Relaxed structures from a DFT study of S substituting for Ti at the coincidence interface of C54 TiSi2(001) with bcc Ta(110)

They can include metastable forms and reference structures, such as a clean host or a free molecule. Learned potentials proposed many of the starting structures, and made any amorphous part.

A slab (SSi72Ta60Ti35), relaxed in r2SCAN with the first 33 atoms held:
168
Lattice="7.1153 4.1324 0 -7.2 12.3972 0 0 0 33.49" pbc="T T F"
Ta 2.035 4.507 12.971
Ta -0.79 9.544 13.303
Ta -2.353 11.867 13.297
Ta -1.022 14.981 13.343
Ta 0.564 1.54 13.354
Ta 3.406 1.986 13.377
Ta -0.773 4.052 13.422
Ta 4.842 4.965 13.412
Ta -2.115 6.433 13.356
Ta 0.659 7.025 13.376
Ta 3.507 7.469 13.354
Ta -3.633 8.828 13.431
Ta 0.491 12.584 13.43
Ta 2.095 10.055 13.56
Ta -5.242 11.346 13.56
Si 4.44 3.232 15.46
Si -0.367 5.791 15.47
Si -2.848 10.268 15.456
Si -0.292 11.151 15.455
Si 2.057 1.671 15.593
Ti 2.036 4.512 15.587
Si -3.042 7.256 15.608
Si 2.013 7.353 15.588
Si -0.079 14.169 15.589
Si -0.278 2.968 15.663
Ti 6.833 4.409 15.73
Si 4.355 6.055 15.655
Ti -0.439 8.493 15.702
Ti 4.353 8.743 15.731
Ti -2.695 12.928 15.699
Ti 1.993 12.774 15.815
Si 1.973 9.988 16.05
Si -5.097 11.433 16.051
Ta 1.314 2.972 6.507
Ta 4.163 3.527 6.511
Ta -0.099 5.486 6.513
Ta 2.75 6.041 6.508
Ta 5.59 6.573 6.518
Ta -1.557 7.955 6.532
Ta 1.312 8.522 6.531
Ta 4.16 9.089 6.517
Ta -2.995 10.424 6.543
Ta -0.142 10.983 6.543
Ta 2.704 11.539 6.54
Ta -4.447 12.887 6.529
Ta -1.579 13.453 6.53
Ta 1.275 14.001 6.538
Ta -0.18 16.454 6.515
Ta 0.606 1.457 8.72
Ta -0.817 3.963 8.709
Ta 2.033 4.507 8.686
Ta 4.882 5.051 8.707
Ta -2.238 6.445 8.746
Ta 0.606 7.007 8.72
Ta 3.459 7.557 8.721
Ta -0.834 9.474 8.749
Ta -2.303 11.934 8.747
Ta -3.742 14.402 8.717
Ta -0.898 14.964 8.743
Ta -3.698 8.911 8.771
Ta 2.022 10.036 8.766
Ta -5.159 11.373 8.764
Ta 0.561 12.497 8.77
Ta 1.278 2.923 10.995
Ta 4.162 3.523 11.012
Ta 6.998 4.079 11.043
Ta -0.097 5.489 11.017
Ta 2.788 6.09 10.993
Ta 5.591 6.574 11.049
Ta -1.533 7.944 11.042
Ta 4.183 9.068 11.049
Ta -1.605 13.463 11.036
Ta 1.333 8.558 11.07
Ta -3.012 10.414 11.061
Ta -0.126 10.993 11.063
Ta 2.705 11.528 11.111
Ta -4.468 12.851 11.069
Ta 1.272 14.013 11.108
Si 3.285 3.853 17.738
Si 0.793 5.178 17.74
Ti 0.881 2.434 17.835
Si -1.465 3.814 17.817
Si 5.542 5.212 17.813
Ti -1.556 6.552 17.762
Ti 3.197 6.597 17.828
Si 0.841 7.958 17.81
Si -1.629 9.287 17.8
Si -1.502 12.127 17.793
Si -3.968 13.463 17.81
Ti -1.569 14.868 17.757
Si -3.9 7.969 17.905
Ti -3.855 10.691 17.948
Si -6.332 12.121 17.949
Si 0.768 13.448 17.904
Si 3.205 9.304 17.95
Ti 0.727 10.727 17.954
Ti 3.229 2.465 19.944
Si 3.182 5.168 19.94
Si -1.501 7.95 19.939
Si -1.613 13.465 19.94
Si 0.828 1.081 20.012
Si 5.645 3.847 19.954
Si 0.888 3.866 19.96
Si -1.569 5.172 19.963
Ti 0.842 6.563 19.951
Ti 5.595 6.578 19.987
Si 3.254 7.946 20.012
Si -3.969 9.305 20.027
Si 0.787 9.281 20
Ti -1.559 10.707 19.961
Ti 3.193 10.704 20.028
Si -3.919 12.138 19.989
Si 0.839 12.116 20.036
Ti 0.797 14.848 20.025
Si -0.301 1.752 22.135
Si 2.002 3.112 22.093
Ti -0.33 4.525 22.138
Ti 4.402 4.523 22.098
Si -2.651 5.907 22.137
Si 2.078 5.924 22.101
Si -0.387 7.242 22.11
Si 4.384 7.267 22.138
Ti -2.724 8.638 22.096
Ti 2.021 8.65 22.109
Si -5.099 10.02 22.116
Si -0.34 10.027 22.125
Si -2.793 11.388 22.076
Si 1.951 11.374 22.124
Ti -5.14 12.774 22.111
Ti -0.403 12.778 22.122
Si -2.74 14.183 22.068
Si -0.449 15.527 22.129
Si -0.307 3.097 24.242
Si 4.364 3.11 24.227
Ti 2.047 4.489 24.248
Si -2.943 7.3 24.174
Si 2.008 7.26 24.208
Si -2.722 10.033 24.222
Si -5.124 11.353 24.228
Ti -2.744 12.785 24.2
Ti 1.958 12.774 24.23
Si 2.105 1.745 24.261
Ti 6.781 4.482 24.315
Si -0.157 5.929 24.317
Si 4.395 5.912 24.261
Ti -0.373 8.633 24.285
Ti 4.43 8.655 24.338
Si 1.973 10.012 24.271
Si -0.432 11.383 24.288
Si -0.338 14.164 24.259
Si -1.591 6.745 26.045
Si 3.224 9.654 26.325
Si -6.155 11.946 26.336
Ti 0.84 2.312 26.392
Si -1.428 3.401 26.354
Si 3.255 3.68 26.43
Si 5.295 5.126 26.424
Ti 3.066 6.681 26.367
Si -1.653 9.445 26.351
Ti 0.811 10.646 26.416
Ti -3.905 10.664 26.394
Si -1.565 12.148 26.407
Si -3.939 13.395 26.372
Si 0.724 13.388 26.429
Ti -1.579 14.851 26.353
Si -4.191 8.107 26.532
Si 1.189 4.834 26.709
S 2.048 8.594 27.739

A slab (SSi72Ta60Ti35), relaxed in r2SCAN with the first 33 atoms held:
168
Lattice="7.1153 4.1324 0 -7.2 12.3972 0 0 0 33.49" pbc="T T F"
Ta 2.035 4.507 12.971
Ta -0.79 9.544 13.303
Ta -2.353 11.867 13.297
Ta -1.022 14.981 13.343
Ta 0.564 1.54 13.354
Ta 3.406 1.986 13.377
Ta -0.773 4.052 13.422
Ta 4.842 4.965 13.412
Ta -2.115 6.433 13.356
Ta 0.659 7.025 13.376
Ta 3.507 7.469 13.354
Ta -3.633 8.828 13.431
Ta 0.491 12.584 13.43
Ta 2.095 10.055 13.56
Ta -5.242 11.346 13.56
Si 4.44 3.232 15.46
Si -0.367 5.791 15.47
Si -2.848 10.268 15.456
Si -0.292 11.151 15.455
Si 2.057 1.671 15.593
Ti 2.036 4.512 15.587
Si -3.042 7.256 15.608
Si 2.013 7.353 15.588
Si -0.079 14.169 15.589
Si -0.278 2.968 15.663
Ti 6.833 4.409 15.73
Si 4.355 6.055 15.655
Ti -0.439 8.493 15.702
Ti 4.353 8.743 15.731
Ti -2.695 12.928 15.699
Ti 1.993 12.774 15.815
Si 1.973 9.988 16.05
Si -5.097 11.433 16.051
Ta 1.315 2.972 6.507
Ta 4.163 3.527 6.511
Ta -0.099 5.486 6.513
Ta 2.75 6.041 6.508
Ta 5.59 6.573 6.518
Ta -1.556 7.955 6.532
Ta 1.312 8.522 6.531
Ta 4.16 9.088 6.517
Ta -2.994 10.424 6.543
Ta -0.142 10.983 6.543
Ta 2.704 11.539 6.539
Ta -4.447 12.887 6.529
Ta -1.579 13.453 6.53
Ta 1.275 14.001 6.538
Ta -0.18 16.454 6.515
Ta 0.606 1.456 8.72
Ta -0.817 3.963 8.709
Ta 2.033 4.506 8.686
Ta 4.883 5.051 8.707
Ta -2.238 6.445 8.746
Ta 0.606 7.007 8.72
Ta 3.459 7.557 8.721
Ta -0.833 9.474 8.749
Ta -2.303 11.934 8.747
Ta -3.742 14.402 8.717
Ta -0.898 14.964 8.743
Ta -3.697 8.911 8.771
Ta 2.022 10.036 8.766
Ta -5.158 11.373 8.764
Ta 0.561 12.497 8.77
Ta 1.278 2.923 10.995
Ta 4.162 3.523 11.012
Ta 6.999 4.078 11.043
Ta -0.098 5.489 11.016
Ta 2.788 6.09 10.993
Ta 5.591 6.574 11.049
Ta -1.533 7.944 11.042
Ta 4.183 9.068 11.048
Ta -1.605 13.463 11.036
Ta 1.333 8.558 11.07
Ta -3.012 10.413 11.061
Ta -0.126 10.994 11.063
Ta 2.705 11.528 11.11
Ta -4.468 12.851 11.068
Ta 1.272 14.013 11.108
Si 3.283 3.852 17.735
Si 0.795 5.184 17.741
Ti 0.879 2.432 17.833
Si -1.469 3.818 17.807
Si 5.545 5.21 17.799
Ti -1.554 6.56 17.762
Ti 3.198 6.598 17.824
Si 0.843 7.963 17.816
Si -1.629 9.291 17.807
Si -1.502 12.119 17.8
Si -3.967 13.457 17.811
Ti -1.571 14.861 17.752
Si -3.893 7.973 17.907
Si 3.209 9.309 17.949
Si -6.333 12.115 17.948
Si 0.765 13.442 17.906
Ti -3.857 10.688 17.952
Ti 0.732 10.724 17.963
Ti 3.232 2.467 19.938
Si 5.644 3.845 19.934
Si 3.168 5.175 19.935
Si -1.602 13.464 19.941
Si 0.833 1.082 20.004
Si 0.883 3.869 19.955
Si -1.564 5.178 19.951
Ti 0.838 6.568 19.957
Ti 5.594 6.576 19.956
Si -1.498 7.956 19.951
Si 3.242 7.95 20.003
Si -3.962 9.304 20.043
Si 0.786 9.281 20.023
Ti -1.549 10.705 19.984
Ti 3.188 10.711 20.026
Si -3.91 12.133 19.993
Si 0.848 12.113 20.049
Ti 0.812 14.838 20.028
Si -0.303 1.776 22.101
Si 2.003 3.12 22.088
Ti -0.333 4.536 22.132
Ti 4.4 4.511 22.069
Si -2.654 5.906 22.082
Si 2.073 5.937 22.114
Si 4.385 7.248 22.087
Ti -2.705 8.64 22.121
Ti 2.026 8.645 22.13
Si -5.088 10.007 22.149
Si -2.787 11.381 22.084
Si 1.967 11.392 22.148
Ti -5.148 12.768 22.103
Ti -0.403 12.774 22.127
Si -2.75 14.173 22.059
Si -0.453 15.531 22.088
Si -0.377 7.268 22.152
Si -0.323 10.025 22.175
Si 2.084 1.765 24.246
Si -0.344 3.104 24.243
Si 4.354 3.11 24.202
Ti 2.04 4.501 24.243
Ti 6.794 4.498 24.233
Si 4.433 5.908 24.202
Si -2.782 7.256 24.195
Ti 4.454 8.637 24.215
Si -2.712 10.046 24.24
Si -5.181 11.388 24.239
Ti -2.773 12.784 24.189
Si -0.385 14.196 24.224
Si -0.145 5.976 24.306
Si 2.031 7.281 24.319
Si 2.085 10.012 24.257
Si -0.414 11.419 24.331
Ti 2.023 12.767 24.322
Ti -0.303 8.674 24.401
Si -1.751 6.176 26.109
Si 5.441 5.153 26.307
Si 2.944 9.02 26.294
Ti -4.015 10.686 26.344
Si -3.97 13.413 26.347
Ti 0.818 2.352 26.388
Si -1.46 3.606 26.373
Si 3.24 3.683 26.381
Ti 3.245 6.489 26.395
Si -3.662 7.902 26.425
Si -1.762 9.712 26.44
Ti 1.036 10.884 26.392
Si -6.268 12.007 26.362
Si -1.666 12.212 26.432
Si 0.598 13.546 26.377
Ti -1.628 14.861 26.352
Si 1.199 4.903 26.719
S 0.007 8.805 27.1

A slab (SSi72Ta60Ti35), relaxed in r2SCAN with the first 33 atoms held:
168
Lattice="7.1153 4.1324 0 -7.2 12.3972 0 0 0 33.49" pbc="T T F"
Ta 2.035 4.507 12.971
Ta -0.79 9.544 13.303
Ta -2.353 11.867 13.297
Ta -1.022 14.981 13.343
Ta 0.564 1.54 13.354
Ta 3.406 1.986 13.377
Ta -0.773 4.052 13.422
Ta 4.842 4.965 13.412
Ta -2.115 6.433 13.356
Ta 0.659 7.025 13.376
Ta 3.507 7.469 13.354
Ta -3.633 8.828 13.431
Ta 0.491 12.584 13.43
Ta 2.095 10.055 13.56
Ta -5.242 11.346 13.56
Si 4.44 3.232 15.46
Si -0.367 5.791 15.47
Si -2.848 10.268 15.456
Si -0.292 11.151 15.455
Si 2.057 1.671 15.593
Ti 2.036 4.512 15.587
Si -3.042 7.256 15.608
Si 2.013 7.353 15.588
Si -0.079 14.169 15.589
Si -0.278 2.968 15.663
Ti 6.833 4.409 15.73
Si 4.355 6.055 15.655
Ti -0.439 8.493 15.702
Ti 4.353 8.743 15.731
Ti -2.695 12.928 15.699
Ti 1.993 12.774 15.815
Si 1.973 9.988 16.05
Si -5.097 11.433 16.051
Ta 1.315 2.972 6.507
Ta 4.163 3.527 6.511
Ta -0.099 5.486 6.513
Ta 2.75 6.04 6.508
Ta 5.59 6.573 6.518
Ta -1.557 7.955 6.532
Ta 1.312 8.522 6.531
Ta 4.16 9.089 6.517
Ta -2.995 10.424 6.543
Ta -0.142 10.983 6.543
Ta 2.704 11.539 6.54
Ta -4.447 12.887 6.53
Ta -1.579 13.453 6.53
Ta 1.275 14.001 6.539
Ta -0.18 16.454 6.515
Ta 0.606 1.456 8.72
Ta -0.817 3.963 8.709
Ta 2.033 4.507 8.686
Ta 4.882 5.051 8.707
Ta -2.239 6.445 8.747
Ta 0.606 7.007 8.72
Ta 3.459 7.557 8.721
Ta -0.834 9.474 8.749
Ta -2.303 11.934 8.748
Ta -3.742 14.402 8.718
Ta -0.898 14.964 8.743
Ta -3.698 8.911 8.771
Ta 2.022 10.036 8.767
Ta -5.159 11.373 8.764
Ta 0.561 12.497 8.77
Ta 1.279 2.922 10.995
Ta 4.162 3.523 11.012
Ta 6.998 4.079 11.044
Ta -0.097 5.489 11.017
Ta 2.788 6.091 10.993
Ta 5.591 6.574 11.049
Ta -1.533 7.944 11.043
Ta 4.183 9.068 11.049
Ta -1.605 13.463 11.037
Ta 1.333 8.558 11.071
Ta -3.012 10.414 11.061
Ta -0.126 10.993 11.063
Ta 2.705 11.528 11.111
Ta -4.468 12.851 11.069
Ta 1.272 14.013 11.109
Si 3.286 3.843 17.744
Si 0.788 5.173 17.742
Ti 0.878 2.432 17.84
Si -1.467 3.81 17.813
Si 5.539 5.208 17.808
Ti -1.558 6.55 17.76
Ti 3.193 6.59 17.824
Si 0.837 7.956 17.807
Si -1.631 9.287 17.8
Si -1.504 12.133 17.799
Si -3.969 13.466 17.821
Ti -1.567 14.871 17.754
Si -3.9 7.974 17.904
Si 3.208 9.304 17.945
Ti -3.853 10.696 17.949
Ti 0.724 10.732 17.946
Si 0.77 13.457 17.901
Si -6.324 12.126 17.953
Si 3.176 5.164 19.945
Si -1.499 7.949 19.936
Si -1.617 13.473 19.943
Si 0.824 1.086 20.025
Ti 3.229 2.469 19.974
Si 5.654 3.845 19.953
Si 0.899 3.865 19.971
Si -1.57 5.168 19.96
Ti 0.843 6.558 19.951
Ti 5.597 6.576 19.977
Si 3.245 7.947 19.994
Si -3.97 9.31 20.028
Si 0.784 9.282 19.981
Ti -1.565 10.706 19.964
Ti 3.198 10.705 20.018
Si -3.915 12.139 20
Si 0.826 12.117 20.023
Ti 0.796 14.852 20.034
Si 2.003 3.126 22.145
Ti 4.407 4.509 22.09
Si -2.671 5.896 22.128
Si 2.072 5.912 22.116
Si -0.37 7.241 22.113
Si 4.385 7.276 22.112
Ti -2.722 8.631 22.093
Ti 2.008 8.642 22.089
Si -5.087 10.03 22.125
Si -0.335 10.012 22.096
Si -2.793 11.378 22.102
Si 1.957 11.398 22.092
Ti -5.145 12.777 22.118
Ti -0.395 12.784 22.111
Si -2.734 14.171 22.096
Si -0.449 15.534 22.148
Si -0.324 1.77 22.151
Ti -0.336 4.522 22.152
Si 4.26 5.963 24.125
Si -2.923 7.281 24.189
Si 2.094 7.293 24.233
Si 2.056 10.076 24.208
Si -5.164 11.359 24.244
Si -0.385 11.361 24.218
Ti 1.986 12.771 24.237
Si 2.103 1.711 24.254
Si -0.177 3.13 24.253
Si 4.375 3.133 24.273
Ti 6.726 4.513 24.341
Si -0.223 5.911 24.27
Ti -0.293 8.635 24.268
Ti 4.436 8.649 24.331
Si -2.682 9.987 24.255
Ti -2.742 12.763 24.254
Si -0.336 14.137 24.272
Ti 2.026 4.577 24.415
Si -1.739 6.54 26.045
Si 5.431 6.75 26.009
Si 2.558 8.799 26.169
Si -1.448 11.972 26.327
Ti -1.669 14.661 26.345
Ti 0.829 2.103 26.416
Ti 0.792 6.909 26.421
Si -1.609 9.3 26.387
Ti -3.903 10.588 26.382
Ti 0.785 10.638 26.366
Si -6.273 11.816 26.392
Si -4.091 13.199 26.392
Si 0.774 13.369 26.445
Si 3.122 3.302 26.451
Si -4.211 8.024 26.592
Si 0.634 4.482 26.803
S 2.786 5.544 26.794
Si 6.053 4.604 27.037

A slab (SSi72Ta60Ti35), relaxed in r2SCAN with the first 33 atoms held:
168
Lattice="7.1153 4.1324 0 -7.2 12.3972 0 0 0 33.49" pbc="T T F"
Ta 2.035 4.507 12.971
Ta -0.79 9.544 13.303
Ta -2.353 11.867 13.297
Ta -1.022 14.981 13.343
Ta 0.564 1.54 13.354
Ta 3.406 1.986 13.377
Ta -0.773 4.052 13.422
Ta 4.842 4.965 13.412
Ta -2.115 6.433 13.356
Ta 0.659 7.025 13.376
Ta 3.507 7.469 13.354
Ta -3.633 8.828 13.431
Ta 0.491 12.584 13.43
Ta 2.095 10.055 13.56
Ta -5.242 11.346 13.56
Si 4.44 3.232 15.46
Si -0.367 5.791 15.47
Si -2.848 10.268 15.456
Si -0.292 11.151 15.455
Si 2.057 1.671 15.593
Ti 2.036 4.512 15.587
Si -3.042 7.256 15.608
Si 2.013 7.353 15.588
Si -0.079 14.169 15.589
Si -0.278 2.968 15.663
Ti 6.833 4.409 15.73
Si 4.355 6.055 15.655
Ti -0.439 8.493 15.702
Ti 4.353 8.743 15.731
Ti -2.695 12.928 15.699
Ti 1.993 12.774 15.815
Si 1.973 9.988 16.05
Si -5.097 11.433 16.051
Ta 1.314 2.972 6.508
Ta 4.163 3.528 6.512
Ta -0.099 5.486 6.513
Ta 2.75 6.041 6.508
Ta 5.589 6.574 6.518
Ta -1.557 7.955 6.532
Ta 1.311 8.522 6.531
Ta 4.16 9.089 6.517
Ta -2.995 10.424 6.543
Ta -0.142 10.984 6.543
Ta 2.704 11.54 6.54
Ta -4.448 12.886 6.529
Ta -1.579 13.453 6.53
Ta 1.274 14.002 6.538
Ta -0.181 16.454 6.515
Ta 0.605 1.457 8.72
Ta -0.818 3.963 8.71
Ta 2.032 4.507 8.686
Ta 4.882 5.051 8.708
Ta -2.239 6.445 8.747
Ta 0.606 7.007 8.72
Ta 3.459 7.557 8.721
Ta -0.834 9.474 8.749
Ta -2.303 11.934 8.747
Ta -3.742 14.402 8.718
Ta -0.898 14.964 8.743
Ta -3.698 8.911 8.771
Ta 2.022 10.036 8.766
Ta -5.159 11.373 8.764
Ta 0.56 12.497 8.77
Ta 1.278 2.922 10.995
Ta 4.162 3.523 11.012
Ta 6.998 4.079 11.043
Ta -0.098 5.489 11.017
Ta 2.787 6.09 10.993
Ta 5.591 6.575 11.049
Ta -1.533 7.944 11.042
Ta 4.182 9.069 11.049
Ta -1.604 13.463 11.037
Ta 1.332 8.558 11.07
Ta -3.013 10.413 11.062
Ta -0.126 10.993 11.063
Ta 2.705 11.528 11.111
Ta -4.468 12.851 11.068
Ta 1.272 14.013 11.108
Si 3.287 3.846 17.744
Si 0.789 5.18 17.744
Ti 0.879 2.431 17.827
Si -1.463 3.814 17.809
Si 5.544 5.209 17.808
Ti -1.56 6.553 17.757
Ti 3.198 6.593 17.826
Si 0.84 7.949 17.817
Si -1.627 9.288 17.804
Si -1.503 12.13 17.794
Si -3.971 13.468 17.819
Ti -1.57 14.867 17.751
Si -3.898 7.974 17.906
Si 3.202 9.298 17.948
Si 0.768 13.458 17.898
Ti -3.857 10.697 17.96
Ti 0.726 10.725 17.953
Si -6.33 12.124 17.951
Si 5.652 3.844 19.947
Si 0.896 3.86 19.943
Si -1.591 5.174 19.941
Si 3.183 5.166 19.942
Si -1.508 7.953 19.943
Si -1.619 13.47 19.935
Si 0.83 1.088 20.01
Ti 3.236 2.469 19.973
Ti 0.831 6.557 19.971
Ti 5.588 6.581 19.972
Si 3.244 7.944 20.012
Si -3.974 9.307 20.047
Si 0.79 9.273 19.995
Ti -1.565 10.706 19.961
Ti 3.187 10.707 20.015
Si -3.914 12.143 20.008
Si 0.832 12.121 20.023
Ti 0.813 14.845 20.03
Si -0.296 1.812 22.106
Si 2.001 3.157 22.131
Ti -0.358 4.513 22.089
Ti 4.427 4.523 22.09
Si -2.692 5.871 22.115
Si 2.054 5.859 22.123
Si -0.401 7.233 22.133
Si 4.357 7.247 22.136
Ti -2.733 8.612 22.122
Ti 2.006 8.615 22.114
Si -0.353 9.989 22.119
Si -2.761 11.395 22.118
Si 1.94 11.4 22.093
Ti -5.143 12.796 22.121
Ti -0.393 12.779 22.107
Si -2.736 14.159 22.106
Si -0.434 15.524 22.098
Si -5.092 10.048 22.164
Si -0.226 11.318 24.135
Si 4.421 3.128 24.222
Ti 6.841 4.519 24.217
Si -0.275 5.844 24.193
Si 4.482 5.872 24.246
Si -3.02 7.221 24.192
Si 2.001 7.159 24.247
Si -2.889 10.017 24.185
Si 1.928 10.083 24.201
Si 2.116 1.802 24.262
Si -0.371 3.178 24.262
Ti -0.331 8.607 24.346
Si -5.146 11.453 24.272
Ti -2.698 12.767 24.3
Ti 2.002 12.764 24.346
Si -0.341 14.144 24.252
Ti 2.045 4.53 24.396
Ti 4.25 8.643 24.361
Si -1.392 10.452 25.975
Si -1.888 6.508 26.075
Si 1.924 8.694 26.119
Ti -1.47 14.922 26.339
Ti 0.863 2.584 26.4
Si 3.557 3.793 26.44
Si -1.402 3.885 26.355
Si 5.706 5.228 26.372
Ti 0.583 6.602 26.394
Ti 3.362 6.557 26.389
Ti -3.873 10.885 26.39
Si -6.24 12.307 26.438
Si -3.979 13.616 26.391
Si 0.873 13.887 26.401
Si -3.555 8.35 26.52
S 1.481 11.757 26.815
Si -1.97 12.567 26.968
Si 1.798 4.745 27.453
